Relaxed structures: SiH on BiOBr

In the stack, the two sheets are strained by up to about 3% to share a cell.

The stack (Bi20Br20H24O20Si24), relaxed in r2SCAN+rVV10:
108
Lattice="7.7549 0 0 3.8775 19.7672 0 0 0 26.146" pbc="T T F"
Br 3.877 1.976 7.01
Br 7.755 1.976 7.01
Br 3.876 5.931 7.009
Br 7.754 5.931 7.009
Br 3.877 9.884 7.009
Br 7.755 9.884 7.009
Br 3.878 13.837 7.01
Br 7.756 13.837 7.01
Br 3.877 17.79 7.01
Br 7.755 17.79 7.01
Bi 1.939 0.002 8.6
Bi 5.816 0.002 8.6
Bi 1.939 3.953 8.6
Bi 5.816 3.954 8.6
Bi 1.939 7.906 8.599
Bi 5.816 7.906 8.599
Bi 5.816 11.859 8.599
Bi 9.693 11.859 8.599
Bi 5.816 15.814 8.598
Bi 9.693 15.814 8.598
O 1.937 1.977 9.836
O 5.815 1.977 9.836
O 1.939 5.93 9.838
O 5.816 5.93 9.838
O 1.938 9.882 9.836
O 5.816 9.882 9.836
O 5.816 13.839 9.837
O 9.693 13.839 9.837
O 5.817 17.79 9.838
O 9.694 17.79 9.838
O 0 -0.001 9.861
O 3.877 -0.001 9.861
O 3.877 3.955 9.861
O 7.755 3.955 9.861
O 3.879 7.906 9.861
O 7.756 7.906 9.861
O 3.876 11.86 9.86
O 7.754 11.86 9.86
O 3.879 15.814 9.861
O 7.756 15.814 9.861
Bi 3.877 1.977 11.101
Bi 7.755 1.977 11.101
Bi 3.877 5.929 11.101
Bi 7.754 5.929 11.101
Bi 3.878 9.881 11.099
Bi 7.755 9.881 11.099
Bi 3.878 13.839 11.097
Bi 7.755 13.839 11.097
Bi 3.878 17.791 11.098
Bi 7.755 17.79 11.098
Br 1.934 0.01 12.679
Br 5.812 0.01 12.679
Br 1.939 3.949 12.695
Br 5.816 3.949 12.695
Br 1.943 7.903 12.697
Br 5.82 7.903 12.697
Br 5.809 11.855 12.666
Br 9.686 11.855 12.666
Br 5.822 15.816 12.695
Br 9.699 15.816 12.695
H 4.186 2.368 15.426
H 8.064 2.368 15.426
H 2.25 5.666 15.431
H 6.127 5.666 15.431
H 4.185 8.961 15.428
H 8.063 8.961 15.428
H 6.13 12.258 15.447
H 10.008 12.258 15.447
H 4.184 15.546 15.433
H 8.061 15.546 15.433
H 6.129 18.834 15.439
H 10.006 18.834 15.439
Si 4.188 2.371 16.92
Si 8.065 2.371 16.92
Si 2.248 5.669 16.923
Si 6.126 5.669 16.923
Si 4.187 8.964 16.921
Si 8.064 8.964 16.921
Si 6.128 12.259 16.936
Si 10.006 12.259 16.936
Si 4.186 15.55 16.925
Si 8.063 15.55 16.925
Si 6.128 18.842 16.929
Si 10.005 18.842 16.929
Si 0.311 0.163 17.657
Si 4.189 0.163 17.657
Si 2.25 3.459 17.652
Si 6.127 3.459 17.652
Si 4.187 6.755 17.655
Si 8.064 6.755 17.655
Si 2.249 10.048 17.657
Si 6.126 10.048 17.657
Si 4.189 13.344 17.663
Si 8.067 13.344 17.663
Si 6.125 16.635 17.659
Si 10.002 16.635 17.659
H 0.311 0.169 19.149
H 4.188 0.169 19.149
H 2.249 3.461 19.145
H 6.126 3.461 19.145
H 4.188 6.757 19.148
H 8.065 6.757 19.148
H 2.248 10.048 19.149
H 6.126 10.048 19.149
H 4.188 13.348 19.154
H 8.066 13.348 19.154
H 6.125 16.638 19.151
H 10.003 16.638 19.151
